Relaxed structures: F-43m InP(110) on C2/m As2Te3(201)

6 cells of InP(110) on 3 of As2Te3(201), with [001] along [010]; the film is strained by +3.2% and +2.5% in the plane and −1.8% along its normal. The learned potential PET-MAD placed the film on the substrate, for up to three pairs of terminations. DFT then relaxed up to 6 Å on each side of the interface, with the rest of the substrate held and the rest of the film rigid, and the same atoms of each slab alone.

The strained slab of F-43m InP(110) alone (66 In and 66 P atoms), relaxed in r2SCAN+rVV10:
132
Lattice="-12.0649 0 0 -6.0325 -12.8839 0 0 0 34.56" pbc="T T F"
P -14.638 -9.306 6.873
P -8.606 -9.306 6.874
P -8.605 -5.012 6.873
P -2.573 -5.011 6.873
P -8.605 -0.717 6.873
P -2.573 -0.717 6.873
In -15.837 -11.454 7.516
In -9.805 -11.454 7.516
In -9.805 -7.159 7.516
In -3.772 -7.159 7.516
In -9.804 -2.865 7.516
In -3.773 -2.865 7.516
In -13.235 -9.309 9.024
In -7.202 -9.308 9.024
In -13.235 -5.014 9.023
In -7.202 -5.014 9.023
In -7.203 -0.719 9.023
In -1.17 -0.719 9.023
P -11.78 -11.456 9.108
P -5.747 -11.456 9.108
P -11.779 -7.161 9.108
P -5.747 -7.161 9.108
P -11.779 -2.866 9.108
P -5.747 -2.866 9.108
P -14.768 -9.311 11.127
P -8.736 -9.311 11.127
P -8.735 -5.016 11.127
P -2.703 -5.016 11.127
P -8.735 -0.722 11.127
P -2.703 -0.722 11.127
In -16.244 -11.459 11.172
In -10.212 -11.459 11.172
In -10.211 -7.163 11.172
In -4.179 -7.164 11.172
In -10.212 -2.869 11.172
In -4.179 -2.869 11.172
P -11.778 -11.462 13.191
P -5.746 -11.462 13.191
In -13.244 -9.315 13.192
In -7.212 -9.315 13.192
P -11.778 -7.168 13.191
P -5.746 -7.168 13.191
In -13.244 -5.021 13.192
In -7.212 -5.021 13.192
P -11.778 -2.873 13.191
P -5.746 -2.873 13.191
In -7.212 -0.726 13.192
In -1.179 -0.726 13.192
In -16.26 -11.462 15.236
In -10.228 -11.462 15.236
P -14.795 -9.315 15.236
P -8.762 -9.315 15.236
In -10.228 -7.168 15.236
In -4.195 -7.168 15.236
P -8.762 -5.02 15.236
P -2.73 -5.02 15.236
In -10.228 -2.873 15.236
In -4.195 -2.873 15.236
P -8.762 -0.726 15.236
P -2.73 -0.726 15.236
P -11.778 -11.462 17.28
P -5.746 -11.462 17.28
In -13.244 -9.315 17.28
In -7.212 -9.315 17.28
P -11.778 -7.168 17.28
P -5.746 -7.168 17.28
In -13.244 -5.021 17.28
In -7.212 -5.021 17.28
P -11.778 -2.873 17.28
P -5.746 -2.873 17.28
In -7.212 -0.726 17.28
In -1.179 -0.726 17.28
In -16.26 -11.462 19.325
In -10.228 -11.462 19.325
P -14.795 -9.315 19.324
P -8.762 -9.315 19.324
In -10.228 -7.168 19.325
In -4.195 -7.168 19.325
P -8.762 -5.02 19.324
P -2.73 -5.02 19.324
In -10.228 -2.873 19.325
In -4.195 -2.873 19.325
P -8.762 -0.726 19.324
P -2.73 -0.726 19.324
P -11.778 -11.462 21.369
P -5.746 -11.462 21.369
In -13.244 -9.315 21.369
In -7.212 -9.315 21.369
P -11.778 -7.168 21.369
P -5.746 -7.168 21.369
In -13.244 -5.021 21.369
In -7.212 -5.021 21.369
P -11.778 -2.873 21.369
P -5.746 -2.873 21.369
In -7.212 -0.726 21.369
In -1.179 -0.726 21.369
In -16.24 -11.454 23.378
In -10.208 -11.454 23.378
P -14.763 -9.307 23.432
P -8.731 -9.307 23.432
In -10.208 -7.16 23.378
In -4.176 -7.16 23.378
P -8.731 -5.013 23.432
P -2.698 -5.013 23.432
In -10.208 -2.865 23.378
In -4.176 -2.865 23.378
P -8.731 -0.718 23.432
P -2.698 -0.718 23.432
P -11.777 -11.45 25.449
P -5.745 -11.45 25.449
P -11.777 -7.155 25.449
P -5.745 -7.155 25.449
P -11.777 -2.861 25.449
P -5.745 -2.861 25.449
In -13.225 -9.302 25.526
In -7.192 -9.302 25.526
In -13.225 -5.007 25.526
In -7.192 -5.007 25.526
In -7.192 -0.713 25.526
In -1.16 -0.713 25.526
In -15.843 -11.446 27.036
In -9.811 -11.446 27.036
In -9.811 -7.151 27.036
In -3.778 -7.151 27.036
In -9.811 -2.857 27.036
In -3.778 -2.857 27.036
P -14.642 -9.299 27.673
P -8.609 -9.299 27.673
P -8.609 -5.005 27.673
P -2.577 -5.005 27.673
P -8.609 -0.71 27.673
P -2.577 -0.71 27.673
